Relaxed structures from a DFT study of S substituting for Si at the coincidence interface of tetragonal WSi2(110) with Ti-terminated TiN(111)

They can include metastable forms and reference structures, such as a clean host or a free molecule. Learned potentials proposed many of the starting structures, and made any amorphous part.

A periodic cell (SSi53W27), relaxed in r2SCAN:
81
Lattice="9.6348 0 0 0 9.6348 0 4.8174 4.8174 11.7056" pbc="T T T"
W 3.209 0.001 0.004
W 6.423 0.001 0.004
W 9.633 3.212 0.004
W 9.633 6.426 0.004
W 9.633 9.636 0.024
Si 4.816 1.61 1.289
Si 1.647 1.65 1.268
Si 7.984 1.65 1.268
Si 1.607 4.819 1.289
Si 4.816 4.819 1.288
Si 8.025 4.819 1.289
Si 1.647 7.987 1.268
Si 4.816 8.028 1.289
Si 7.984 7.988 1.268
Si 3.214 3.217 2.617
Si 6.418 3.217 2.617
Si 9.633 3.225 2.611
Si 3.214 6.421 2.617
Si 6.418 6.421 2.617
Si 9.633 6.413 2.611
Si 3.222 9.636 2.611
Si 6.41 9.636 2.611
S 9.633 9.636 2.638
W 4.816 1.609 3.904
W 4.816 4.819 3.905
W 8.026 4.819 3.904
W 11.241 4.819 3.905
W 4.816 8.029 3.905
W 8.045 8.048 3.888
W 11.222 8.047 3.888
W 8.045 11.225 3.889
W 11.222 11.225 3.888
Si 3.21 3.213 5.195
Si 6.422 3.213 5.195
Si 9.633 3.216 5.195
Si 3.21 6.424 5.195
Si 6.421 6.424 5.195
Si 9.633 6.422 5.195
Si 3.213 9.636 5.195
Si 6.419 9.636 5.195
Si 9.633 9.637 5.272
Si 4.816 4.819 6.518
Si 8.026 4.819 6.516
Si 11.241 4.819 6.516
Si 4.816 8.029 6.516
Si 8.022 8.024 6.518
Si 11.245 8.025 6.518
Si 4.816 11.244 6.516
Si 8.021 11.248 6.518
Si 11.245 11.248 6.518
W 3.212 3.215 7.806
W 6.42 3.215 7.806
W 9.633 3.216 7.804
W 6.42 6.423 7.806
W 9.633 6.422 7.804
W 12.846 6.423 7.806
W 3.213 9.636 7.804
W 6.419 9.636 7.804
W 9.633 9.636 7.81
Si 4.816 4.819 9.108
Si 8.027 4.819 9.093
Si 11.239 4.819 9.093
Si 4.816 8.03 9.093
Si 8.025 8.028 9.093
Si 11.241 8.028 9.093
Si 4.816 11.242 9.093
Si 8.025 11.244 9.093
Si 11.241 11.244 9.093
Si 6.415 6.419 10.416
Si 9.633 6.427 10.413
Si 12.851 6.419 10.416
Si 6.424 9.636 10.412
Si 9.633 9.636 10.411
Si 12.843 9.636 10.413
Si 9.633 12.845 10.412
Si 6.415 12.854 10.415
Si 12.85 12.854 10.416
W 8.031 8.034 11.702
W 11.235 8.034 11.703
W 8.031 11.238 11.702
W 11.235 11.238 11.702

A periodic cell (N27SSi47Ti36W24), relaxed in r2SCAN with the first 30 atoms held:
135
Lattice="9.0291 0 0 4.4596 7.8509 0 1.1133 0.648 23.2139" pbc="T T T"
N 1.393 0.815 18.825
N 4.409 0.815 18.827
N 7.416 0.819 18.832
N 2.883 3.438 18.827
N 5.902 3.44 18.822
N 8.902 3.415 18.766
N 4.371 6.05 18.832
N 7.362 6.061 18.766
N 10.405 6.061 18.758
Ti 8.887 5.177 19.726
Ti 10.403 2.574 19.937
Ti 7.372 7.781 19.937
Ti 4.415 2.574 20.029
Ti 7.415 2.587 19.98
Ti 5.908 5.177 19.98
Ti 11.872 5.18 19.973
Ti 10.364 7.771 19.973
Ti 13.375 7.789 20.056
Si 8.938 2.495 22.19
Si 11.162 3.832 22.215
Si 6.611 3.853 22.22
Si 6.58 6.546 22.19
Si 11.195 6.52 22.194
Si 8.841 7.819 22.215
W 6.651 1.257 22.339
W 4.374 5.169 22.339
W 8.888 5.178 22.281
W 2.152 1.257 22.361
Si 4.374 2.55 22.499
Si 13.404 7.806 22.52
Si 6.668 1.262 1.334
W 8.916 2.571 1.349
Si 6.661 3.881 1.294
Si 11.166 3.877 1.336
Si 4.387 5.18 1.335
Si 8.893 5.179 1.288
W 6.636 6.489 1.349
Si 8.883 7.799 1.336
Si 2.141 1.25 1.394
W 4.418 2.575 1.375
W 11.134 6.484 1.377
Si 13.417 7.813 1.398
W 1.035 0.606 3.64
W 5.547 0.604 3.629
Si 3.298 1.923 3.633
Si 7.803 1.925 3.614
Si 5.525 3.219 3.632
Si 10.029 3.221 3.613
W 3.262 4.53 3.629
W 7.774 4.528 3.624
Si 5.524 5.839 3.614
Si 10.023 5.837 3.623
Si 7.751 7.135 3.613
Si 12.263 7.141 3.619
Si 2.158 1.259 5.89
Si 6.66 1.257 5.899
W 4.409 2.569 5.912
W 8.916 2.572 5.903
Si 6.659 3.879 5.891
Si 11.184 3.878 5.9
Si 4.38 5.175 5.898
Si 8.879 5.171 5.878
W 6.638 6.487 5.903
W 11.15 6.493 5.879
Si 8.893 7.814 5.9
Si 13.411 7.809 5.889
W 1.042 0.61 8.146
Si 10.053 5.854 8.065
Si 12.258 7.138 8.112
W 5.55 0.603 8.176
Si 3.286 1.916 8.224
Si 7.794 1.922 8.185
Si 5.521 3.216 8.218
Si 10.056 3.205 8.168
W 3.264 4.532 8.176
W 7.792 4.538 8.216
Si 5.519 5.832 8.185
Si 7.751 7.165 8.168
Si 13.369 7.784 10.211
S 8.916 5.192 10.322
W 4.394 2.559 10.443
W 8.916 2.6 10.384
W 6.662 6.473 10.383
W 11.108 6.468 10.353
Si 6.592 3.84 10.523
Si 11.217 3.868 10.525
Si 8.9 7.846 10.524
Si 2.07 1.208 10.55
Si 6.729 1.178 10.557
Si 4.345 5.272 10.556
Ti 8.855 5.16 12.687
Ti 13.402 7.807 12.666
Ti 7.381 2.566 12.764
Ti 10.442 2.567 12.768
Ti 5.872 5.16 12.764
Ti 11.908 5.166 12.795
Ti 7.386 7.82 12.768
Ti 10.367 7.812 12.795
Ti 4.399 2.567 13.003
N 8.917 1.692 13.899
N 7.389 4.306 13.919
N 10.392 4.314 13.909
N 5.87 6.926 13.9
N 8.879 6.913 13.909
N 11.893 6.928 13.902
N 2.88 1.681 13.974
N 5.924 1.682 13.965
N 4.384 4.33 13.965
Ti 1.4 0.82 15.121
Ti 7.413 0.816 15.128
Ti 8.905 3.436 15.078
Ti 4.365 6.049 15.129
Ti 10.384 6.049 15.088
Ti 7.382 6.054 15.077
Ti 4.403 0.8 15.159
Ti 2.866 3.441 15.16
Ti 5.908 3.444 15.162
N 8.888 5.178 16.326
N 7.412 2.548 16.365
N 10.405 2.547 16.364
N 4.399 2.565 16.407
N 5.872 5.194 16.365
N 11.91 5.196 16.365
N 7.35 7.797 16.364
N 10.395 7.797 16.365
N 13.387 7.797 16.368
Ti 2.906 1.696 17.647
Ti 8.919 1.694 17.605
Ti 7.375 4.297 17.571
Ti 10.42 4.302 17.57
Ti 5.872 6.925 17.605
Ti 8.883 6.943 17.57
Ti 11.885 6.922 17.612
Ti 5.902 1.69 17.661
Ti 4.381 4.304 17.661

A periodic cell (N27SSi47Ti36W24), relaxed in r2SCAN with the first 30 atoms held:
135
Lattice="9.0291 0 0 4.4596 7.8509 0 1.1133 0.648 23.2139" pbc="T T T"
N 1.393 0.815 18.825
N 4.409 0.815 18.827
N 7.416 0.819 18.832
N 2.883 3.438 18.827
N 5.902 3.44 18.822
N 8.902 3.415 18.766
N 4.371 6.05 18.832
N 7.362 6.061 18.766
N 10.405 6.061 18.758
Ti 8.887 5.177 19.726
Ti 10.403 2.574 19.937
Ti 7.372 7.781 19.937
Ti 4.415 2.574 20.029
Ti 7.415 2.587 19.98
Ti 5.908 5.177 19.98
Ti 11.872 5.18 19.973
Ti 10.364 7.771 19.973
Ti 13.375 7.789 20.056
Si 8.938 2.495 22.19
Si 11.162 3.832 22.215
Si 6.611 3.853 22.22
Si 6.58 6.546 22.19
Si 11.195 6.52 22.194
Si 8.841 7.819 22.215
W 6.651 1.257 22.339
W 4.374 5.169 22.339
W 8.888 5.178 22.281
W 2.152 1.257 22.361
Si 4.374 2.55 22.499
Si 13.404 7.806 22.52
Si 6.665 1.259 1.334
W 8.912 2.567 1.348
Si 6.657 3.878 1.294
Si 11.163 3.874 1.335
Si 4.384 5.177 1.334
Si 8.889 5.176 1.288
W 6.632 6.486 1.348
Si 8.88 7.796 1.335
Si 2.137 1.247 1.393
W 4.414 2.572 1.375
W 11.131 6.481 1.376
Si 13.414 7.81 1.399
W 1.029 0.601 3.64
W 5.541 0.599 3.628
Si 3.291 1.917 3.635
Si 7.797 1.919 3.615
Si 5.518 3.213 3.628
Si 10.023 3.215 3.611
W 3.256 4.524 3.628
W 7.768 4.523 3.624
Si 5.518 5.834 3.615
Si 10.016 5.831 3.616
Si 7.745 7.13 3.611
Si 12.255 7.135 3.625
Si 6.648 1.25 5.897
Si 2.148 1.252 5.896
W 4.396 2.56 5.911
W 8.917 2.553 5.902
Si 6.649 3.872 5.882
Si 11.171 3.871 5.898
Si 4.369 5.165 5.897
Si 8.876 5.167 5.88
W 6.622 6.494 5.902
W 11.137 6.484 5.878
Si 8.882 7.803 5.898
Si 13.407 7.805 5.887
W 7.758 4.517 8.147
Si 10.025 5.837 8.12
Si 12.23 7.12 8.063
W 1.006 0.588 8.221
W 5.537 0.595 8.174
Si 3.278 1.91 8.218
Si 7.772 1.924 8.167
Si 5.514 3.21 8.216
Si 10.034 3.207 8.183
W 3.251 4.523 8.174
Si 5.51 5.811 8.166
Si 7.743 7.143 8.183
Si 8.917 5.191 10.239
S 13.372 7.784 10.306
W 8.91 2.544 10.382
W 4.404 2.564 10.438
W 6.611 6.494 10.381
W 11.161 6.498 10.351
Si 6.636 1.244 10.534
Si 2.185 1.274 10.533
Si 6.693 3.898 10.521
Si 11.132 3.928 10.532
Si 4.357 5.157 10.533
Si 8.912 7.741 10.531
Ti 8.876 5.173 12.706
Ti 13.419 7.816 12.67
Ti 7.39 2.562 12.765
Ti 10.453 2.564 12.767
Ti 5.873 5.169 12.765
Ti 11.925 5.176 12.794
Ti 7.389 7.831 12.767
Ti 10.385 7.822 12.793
Ti 4.407 2.572 12.998
N 8.923 1.691 13.904
N 7.392 4.307 13.914
N 10.411 4.313 13.911
N 5.873 6.932 13.904
N 8.888 6.93 13.911
N 11.912 6.939 13.907
N 2.89 1.687 13.974
N 5.93 1.688 13.965
N 4.392 4.332 13.965
Ti 1.407 0.824 15.119
Ti 7.42 0.82 15.129
Ti 8.911 3.443 15.075
Ti 4.372 6.054 15.129
Ti 7.391 6.056 15.075
Ti 10.389 6.052 15.086
Ti 4.41 0.805 15.158
Ti 2.874 3.444 15.159
Ti 5.917 3.449 15.16
N 8.892 5.18 16.323
N 4.403 2.567 16.408
N 7.417 2.551 16.366
N 10.41 2.551 16.365
N 5.877 5.196 16.366
N 11.913 5.197 16.366
N 7.356 7.8 16.365
N 10.399 7.799 16.366
N 13.392 7.799 16.372
Ti 2.907 1.697 17.648
Ti 8.921 1.696 17.605
Ti 7.377 4.298 17.57
Ti 10.423 4.304 17.571
Ti 5.875 6.926 17.605
Ti 8.886 6.945 17.571
Ti 11.886 6.923 17.614
Ti 5.903 1.692 17.66
Ti 4.383 4.305 17.66

A periodic cell (N27SSi47Ti36W24), relaxed in r2SCAN with the first 30 atoms held:
135
Lattice="9.0291 0 0 4.4596 7.8509 0 1.1133 0.648 23.2139" pbc="T T T"
N 1.393 0.815 18.825
N 4.409 0.815 18.827
N 7.416 0.819 18.832
N 2.883 3.438 18.827
N 5.902 3.44 18.822
N 8.902 3.415 18.766
N 4.371 6.05 18.832
N 7.362 6.061 18.766
N 10.405 6.061 18.758
Ti 8.887 5.177 19.726
Ti 10.403 2.574 19.937
Ti 7.372 7.781 19.937
Ti 4.415 2.574 20.029
Ti 7.415 2.587 19.98
Ti 5.908 5.177 19.98
Ti 11.872 5.18 19.973
Ti 10.364 7.771 19.973
Ti 13.375 7.789 20.056
Si 8.938 2.495 22.19
Si 11.162 3.832 22.215
Si 6.611 3.853 22.22
Si 6.58 6.546 22.19
Si 11.195 6.52 22.194
Si 8.841 7.819 22.215
W 6.651 1.257 22.339
W 4.374 5.169 22.339
W 8.888 5.178 22.281
W 2.152 1.257 22.361
Si 4.374 2.55 22.499
Si 13.404 7.806 22.52
Si 6.673 1.255 1.332
W 8.92 2.563 1.341
Si 6.664 3.872 1.294
Si 11.169 3.87 1.335
Si 4.39 5.172 1.333
Si 8.896 5.171 1.288
W 6.638 6.481 1.341
Si 8.885 7.791 1.334
Si 2.144 1.242 1.392
W 4.422 2.567 1.37
W 11.136 6.477 1.373
Si 13.419 7.804 1.399
W 1.04 0.589 3.63
W 5.555 0.589 3.62
Si 3.303 1.907 3.63
Si 7.81 1.91 3.61
Si 5.532 3.205 3.627
Si 10.037 3.206 3.611
W 3.268 4.515 3.618
W 7.78 4.514 3.613
Si 5.528 5.822 3.606
Si 10.03 5.821 3.62
Si 7.756 7.119 3.608
Si 12.268 7.124 3.624
Si 2.168 1.239 5.886
Si 6.673 1.237 5.896
W 8.936 2.549 5.887
W 4.408 2.559 5.892
Si 6.668 3.857 5.881
Si 11.193 3.856 5.897
Si 4.389 5.148 5.9
Si 8.897 5.152 5.88
W 6.646 6.471 5.888
W 11.166 6.452 5.878
Si 8.905 7.791 5.875
Si 13.42 7.785 5.883
W 1.062 0.577 8.143
W 5.596 0.591 8.077
Si 10.039 5.834 8.131
Si 7.77 7.123 8.109
Si 12.267 7.108 8.103
Si 3.312 1.863 8.209
Si 7.809 1.891 8.162
Si 5.538 3.177 8.206
Si 10.061 3.19 8.173
W 3.286 4.49 8.214
W 7.772 4.502 8.154
Si 5.53 5.801 8.191
Si 13.391 7.737 10.21
Si 8.947 5.078 10.255
W 4.439 2.394 10.425
W 8.928 2.538 10.382
W 6.676 6.463 10.4
W 11.092 6.49 10.352
Si 2.041 1.216 10.545
Si 6.775 1.196 10.498
Si 6.671 3.852 10.522
Si 11.2 3.874 10.536
Si 4.357 5.236 10.56
S 8.884 7.711 10.756
Ti 8.861 5.143 12.736
Ti 13.398 7.834 12.679
Ti 7.374 2.569 12.772
Ti 10.442 2.564 12.782
Ti 5.87 5.182 12.756
Ti 11.902 5.204 12.808
Ti 7.394 7.822 12.775
Ti 10.336 7.841 12.782
Ti 4.388 2.604 12.987
N 8.911 1.701 13.911
N 7.377 4.307 13.926
N 10.401 4.315 13.918
N 5.87 6.934 13.905
N 8.874 6.92 13.922
N 11.882 6.949 13.903
N 2.881 1.696 13.974
N 5.909 1.7 13.965
N 4.378 4.355 13.961
Ti 1.399 0.826 15.125
Ti 7.404 0.82 15.127
Ti 8.903 3.437 15.089
Ti 4.365 6.062 15.133
Ti 7.381 6.052 15.091
Ti 10.379 6.057 15.098
Ti 4.397 0.814 15.155
Ti 2.862 3.457 15.163
Ti 5.902 3.461 15.159
N 8.886 5.181 16.333
N 4.396 2.571 16.407
N 7.406 2.553 16.367
N 10.406 2.552 16.368
N 5.867 5.2 16.37
N 11.91 5.202 16.37
N 7.35 7.803 16.368
N 10.39 7.806 16.367
N 13.383 7.806 16.369
Ti 2.903 1.699 17.649
Ti 8.918 1.695 17.608
Ti 7.373 4.3 17.572
Ti 10.418 4.307 17.571
Ti 5.871 6.928 17.608
Ti 8.883 6.948 17.572
Ti 11.884 6.923 17.613
Ti 5.902 1.693 17.661
Ti 4.38 4.305 17.66

A periodic cell (N27SSi47Ti36W24), relaxed in r2SCAN with the first 30 atoms held:
135
Lattice="9.0291 0 0 4.4596 7.8509 0 1.1133 0.648 23.2139" pbc="T T T"
N 1.393 0.815 18.825
N 4.409 0.815 18.827
N 7.416 0.819 18.832
N 2.883 3.438 18.827
N 5.902 3.44 18.822
N 8.902 3.415 18.766
N 4.371 6.05 18.832
N 7.362 6.061 18.766
N 10.405 6.061 18.758
Ti 8.887 5.177 19.726
Ti 10.403 2.574 19.937
Ti 7.372 7.781 19.937
Ti 4.415 2.574 20.029
Ti 7.415 2.587 19.98
Ti 5.908 5.177 19.98
Ti 11.872 5.18 19.973
Ti 10.364 7.771 19.973
Ti 13.375 7.789 20.056
Si 8.938 2.495 22.19
Si 11.162 3.832 22.215
Si 6.611 3.853 22.22
Si 6.58 6.546 22.19
Si 11.195 6.52 22.194
Si 8.841 7.819 22.215
W 6.651 1.257 22.339
W 4.374 5.169 22.339
W 8.888 5.178 22.281
W 2.152 1.257 22.361
Si 4.374 2.55 22.499
Si 13.404 7.806 22.52
Si 6.658 1.258 1.334
W 8.905 2.567 1.339
Si 6.649 3.877 1.292
Si 11.155 3.874 1.332
Si 4.376 5.177 1.335
Si 8.882 5.176 1.29
W 6.623 6.484 1.34
Si 8.871 7.795 1.331
Si 2.13 1.246 1.392
W 4.408 2.571 1.37
W 11.122 6.481 1.371
Si 13.405 7.809 1.399
W 1.014 0.6 3.629
W 5.525 0.596 3.616
Si 3.275 1.915 3.631
Si 7.783 1.919 3.61
Si 5.505 3.213 3.627
Si 10.011 3.215 3.604
W 3.241 4.523 3.617
W 7.756 4.522 3.611
Si 5.501 5.831 3.612
Si 10.003 5.83 3.62
Si 7.729 7.127 3.607
Si 12.241 7.133 3.624
Si 2.126 1.248 5.886
Si 6.625 1.246 5.873
W 4.37 2.569 5.888
W 8.888 2.554 5.887
Si 6.624 3.868 5.88
Si 11.153 3.867 5.901
Si 4.346 5.161 5.896
Si 8.855 5.162 5.875
W 6.597 6.48 5.883
W 11.126 6.47 5.874
Si 8.856 7.798 5.895
Si 13.377 7.795 5.887
W 1.001 0.607 8.147
W 5.471 0.566 8.074
Si 7.749 1.904 8.116
W 7.728 4.502 8.146
Si 10.001 5.832 8.109
Si 12.203 7.148 8.128
Si 3.251 1.898 8.199
Si 5.5 3.174 8.224
Si 10.008 3.203 8.189
W 3.227 4.513 8.196
Si 5.475 5.818 8.169
Si 7.715 7.132 8.156
Si 8.895 5.176 10.232
Si 13.401 7.722 10.225
W 4.391 2.51 10.416
W 8.869 2.548 10.405
W 6.617 6.474 10.383
W 11.107 6.535 10.357
Si 8.846 7.748 10.441
Si 2.071 1.215 10.535
Si 6.644 3.932 10.521
Si 11.124 3.913 10.522
Si 4.322 5.217 10.546
S 6.747 1.219 10.854
Ti 8.896 5.174 12.708
Ti 13.458 7.801 12.705
Ti 7.447 2.572 12.813
Ti 10.461 2.569 12.754
Ti 5.88 5.174 12.77
Ti 11.921 5.185 12.801
Ti 7.407 7.839 12.757
Ti 10.393 7.817 12.807
Ti 4.426 2.58 12.999
N 8.945 1.692 13.924
N 7.406 4.325 13.922
N 10.421 4.309 13.917
N 5.898 6.932 13.904
N 8.892 6.931 13.908
N 11.918 6.94 13.915
N 2.904 1.694 13.971
N 5.949 1.692 13.961
N 4.399 4.339 13.968
Ti 1.417 0.83 15.123
Ti 7.427 0.818 15.145
Ti 8.927 3.447 15.086
Ti 4.38 6.055 15.135
Ti 7.398 6.063 15.075
Ti 10.399 6.056 15.084
Ti 4.423 0.808 15.161
Ti 2.884 3.449 15.154
Ti 5.924 3.453 15.168
N 8.898 5.184 16.33
N 4.41 2.57 16.407
N 7.424 2.553 16.371
N 10.42 2.553 16.37
N 5.883 5.198 16.37
N 11.918 5.198 16.37
N 7.364 7.803 16.368
N 10.404 7.8 16.372
N 13.4 7.801 16.375
Ti 2.911 1.697 17.647
Ti 8.924 1.696 17.61
Ti 7.377 4.298 17.572
Ti 10.427 4.304 17.573
Ti 5.877 6.928 17.606
Ti 8.89 6.946 17.57
Ti 11.889 6.923 17.617
Ti 5.906 1.693 17.663
Ti 4.386 4.304 17.662

A periodic cell (N27SSi47Ti36W24), relaxed in r2SCAN with the first 30 atoms held:
135
Lattice="9.0291 0 0 4.4596 7.8509 0 1.1133 0.648 23.2139" pbc="T T T"
N 1.393 0.815 18.825
N 4.409 0.815 18.827
N 7.416 0.819 18.832
N 2.883 3.438 18.827
N 5.902 3.44 18.822
N 8.902 3.415 18.766
N 4.371 6.05 18.832
N 7.362 6.061 18.766
N 10.405 6.061 18.758
Ti 8.887 5.177 19.726
Ti 10.403 2.574 19.937
Ti 7.372 7.781 19.937
Ti 4.415 2.574 20.029
Ti 7.415 2.587 19.98
Ti 5.908 5.177 19.98
Ti 11.872 5.18 19.973
Ti 10.364 7.771 19.973
Ti 13.375 7.789 20.056
Si 8.938 2.495 22.19
Si 11.162 3.832 22.215
Si 6.611 3.853 22.22
Si 6.58 6.546 22.19
Si 11.195 6.52 22.194
Si 8.841 7.819 22.215
W 6.651 1.257 22.339
W 4.374 5.169 22.339
W 8.888 5.178 22.281
W 2.152 1.257 22.361
Si 4.374 2.55 22.499
Si 13.404 7.806 22.52
Si 6.654 1.253 1.334
W 8.9 2.562 1.339
Si 6.646 3.872 1.292
Si 11.15 3.869 1.333
Si 4.373 5.173 1.334
Si 8.88 5.172 1.288
W 6.62 6.479 1.339
Si 8.868 7.79 1.333
Si 2.126 1.241 1.39
W 4.404 2.567 1.369
W 11.12 6.476 1.37
Si 13.401 7.804 1.399
W 1.006 0.589 3.625
W 5.517 0.588 3.619
Si 3.265 1.904 3.622
Si 7.775 1.908 3.611
Si 5.497 3.203 3.623
Si 10.002 3.204 3.611
W 3.234 4.512 3.619
W 7.749 4.514 3.607
Si 5.496 5.823 3.61
Si 9.996 5.822 3.616
Si 7.723 7.119 3.611
Si 12.235 7.124 3.623
Si 2.115 1.234 5.886
Si 6.622 1.234 5.896
W 4.367 2.545 5.892
W 8.887 2.529 5.88
Si 6.62 3.856 5.855
Si 11.141 3.853 5.895
Si 4.341 5.153 5.895
Si 8.848 5.153 5.878
W 6.585 6.484 5.88
W 11.114 6.472 5.871
Si 8.85 7.789 5.895
Si 13.369 7.785 5.884
W 7.755 4.517 8.047
Si 5.47 3.186 8.139
Si 9.989 5.817 8.104
Si 12.204 7.106 8.109
W 0.989 0.579 8.158
W 5.493 0.58 8.176
Si 3.221 1.877 8.199
Si 7.727 1.916 8.184
Si 9.981 3.194 8.173
W 3.215 4.494 8.177
Si 5.48 5.777 8.184
Si 7.705 7.105 8.173
Si 8.852 5.155 10.197
Si 13.314 7.752 10.221
W 4.276 2.491 10.382
W 8.789 2.582 10.4
W 6.583 6.372 10.4
W 11.073 6.448 10.355
Si 6.653 1.109 10.55
Si 2.009 1.173 10.533
Si 11.086 3.878 10.51
Si 8.844 7.728 10.51
Si 4.247 5.241 10.55
S 6.464 3.766 10.896
Ti 10.467 2.566 12.746
Ti 8.941 5.21 12.709
Ti 7.397 7.843 12.745
Ti 13.42 7.817 12.695
Ti 7.443 2.573 12.844
Ti 5.909 5.21 12.843
Ti 11.912 5.174 12.803
Ti 10.376 7.811 12.803
Ti 4.463 2.604 12.946
N 2.928 1.709 13.945
N 8.958 1.692 13.919
N 7.43 4.33 13.926
N 10.425 4.307 13.918
N 8.889 6.946 13.918
N 11.916 6.941 13.915
N 5.892 6.961 13.919
N 5.946 1.693 13.966
N 4.405 4.343 13.967
Ti 1.418 0.831 15.12
Ti 4.431 0.815 15.147
Ti 7.434 0.825 15.137
Ti 2.892 3.458 15.148
Ti 8.936 3.458 15.096
Ti 4.384 6.063 15.137
Ti 7.417 6.07 15.096
Ti 10.402 6.059 15.09
Ti 5.92 3.451 15.175
N 8.905 5.188 16.339
N 4.413 2.573 16.405
N 7.426 2.555 16.373
N 10.428 2.555 16.368
N 5.884 5.203 16.373
N 11.921 5.199 16.37
N 7.368 7.813 16.368
N 10.404 7.805 16.37
N 13.402 7.806 16.372
Ti 2.913 1.701 17.642
Ti 8.927 1.697 17.609
Ti 7.377 4.298 17.575
Ti 10.425 4.305 17.57
Ti 5.879 6.93 17.609
Ti 8.888 6.946 17.57
Ti 11.889 6.925 17.618
Ti 5.907 1.693 17.664
Ti 4.387 4.307 17.664

A periodic cell (N27SSi47Ti36W24), relaxed in r2SCAN with the first 30 atoms held:
135
Lattice="9.0291 0 0 4.4596 7.8509 0 1.1133 0.648 23.2139" pbc="T T T"
N 1.393 0.815 18.825
N 4.409 0.815 18.827
N 7.416 0.819 18.832
N 2.883 3.438 18.827
N 5.902 3.44 18.822
N 8.902 3.415 18.766
N 4.371 6.05 18.832
N 7.362 6.061 18.766
N 10.405 6.061 18.758
Ti 8.887 5.177 19.726
Ti 10.403 2.574 19.937
Ti 7.372 7.781 19.937
Ti 4.415 2.574 20.029
Ti 7.415 2.587 19.98
Ti 5.908 5.177 19.98
Ti 11.872 5.18 19.973
Ti 10.364 7.771 19.973
Ti 13.375 7.789 20.056
Si 8.938 2.495 22.19
Si 11.162 3.832 22.215
Si 6.611 3.853 22.22
Si 6.58 6.546 22.19
Si 11.195 6.52 22.194
Si 8.841 7.819 22.215
W 6.651 1.257 22.339
W 4.374 5.169 22.339
W 8.888 5.178 22.281
W 2.152 1.257 22.361
Si 4.374 2.55 22.499
Si 13.404 7.806 22.52
Si 6.679 1.268 1.332
W 8.926 2.576 1.339
Si 6.67 3.887 1.293
Si 11.174 3.883 1.334
Si 4.397 5.187 1.332
Si 8.902 5.186 1.287
W 6.644 6.495 1.339
Si 8.892 7.805 1.334
Si 2.15 1.256 1.391
W 4.428 2.582 1.367
W 11.142 6.489 1.372
Si 13.424 7.818 1.395
W 1.051 0.616 3.624
W 5.566 0.618 3.618
Si 3.316 1.934 3.625
Si 7.821 1.937 3.612
Si 5.547 3.233 3.615
Si 10.048 3.232 3.608
W 3.282 4.541 3.618
W 7.795 4.541 3.605
Si 10.04 5.848 3.62
Si 5.543 5.85 3.612
Si 7.77 7.147 3.607
Si 12.279 7.151 3.619
Si 2.183 1.275 5.859
Si 6.685 1.276 5.892
W 4.433 2.584 5.89
W 8.94 2.599 5.879
Si 6.688 3.897 5.878
Si 11.205 3.895 5.896
Si 4.408 5.189 5.892
Si 8.913 5.192 5.875
W 6.671 6.496 5.879
W 11.169 6.505 5.872
Si 8.918 7.826 5.896
Si 13.434 7.823 5.885
W 1.039 0.609 8.043
Si 3.325 1.94 8.137
Si 10.075 5.869 8.116
Si 12.289 7.157 8.1
W 5.58 0.635 8.174
Si 7.843 1.934 8.17
Si 5.572 3.248 8.201
Si 10.097 3.214 8.181
W 3.304 4.545 8.175
W 7.806 4.548 8.161
Si 5.552 5.871 8.17
Si 7.777 7.198 8.181
Si 8.968 5.224 10.243
Si 13.426 7.819 10.178
W 4.51 2.629 10.387
W 9.034 2.558 10.399
W 11.191 6.519 10.357
W 6.682 6.598 10.399
Si 6.766 1.231 10.538
Si 6.754 3.936 10.505
Si 11.211 3.994 10.523
Si 4.407 5.281 10.538
Si 9.006 7.783 10.523
S 2.258 1.319 10.876
Ti 7.363 2.568 12.748
Ti 5.865 5.142 12.747
Ti 8.844 5.153 12.715
Ti 13.345 7.773 12.689
Ti 10.386 2.548 12.833
Ti 11.919 5.169 12.803
Ti 7.341 7.78 12.832
Ti 10.376 7.819 12.803
Ti 4.347 2.537 12.961
N 8.884 1.677 13.921
N 7.366 4.292 13.925
N 10.386 4.308 13.914
N 5.841 6.904 13.922
N 8.871 6.911 13.914
N 11.876 6.917 13.915
N 2.853 1.665 13.989
N 5.894 1.683 13.958
N 4.37 4.303 13.958
Ti 1.376 0.806 15.137
Ti 7.402 0.813 15.13
Ti 5.887 3.432 15.14
Ti 8.881 3.436 15.092
Ti 4.358 6.042 15.13
Ti 7.37 6.033 15.091
Ti 10.373 6.043 15.089
Ti 4.385 0.795 15.168
Ti 2.853 3.428 15.168
N 8.879 5.173 16.334
N 7.398 2.546 16.369
N 10.394 2.543 16.373
N 4.389 2.559 16.405
N 5.864 5.182 16.369
N 11.902 5.187 16.368
N 7.341 7.79 16.373
N 10.384 7.795 16.369
N 13.372 7.788 16.375
Ti 8.915 1.69 17.613
Ti 7.367 4.293 17.576
Ti 10.416 4.3 17.573
Ti 5.868 6.923 17.613
Ti 8.88 6.94 17.574
Ti 11.88 6.919 17.612
Ti 2.901 1.693 17.651
Ti 5.896 1.689 17.659
Ti 4.378 4.299 17.659
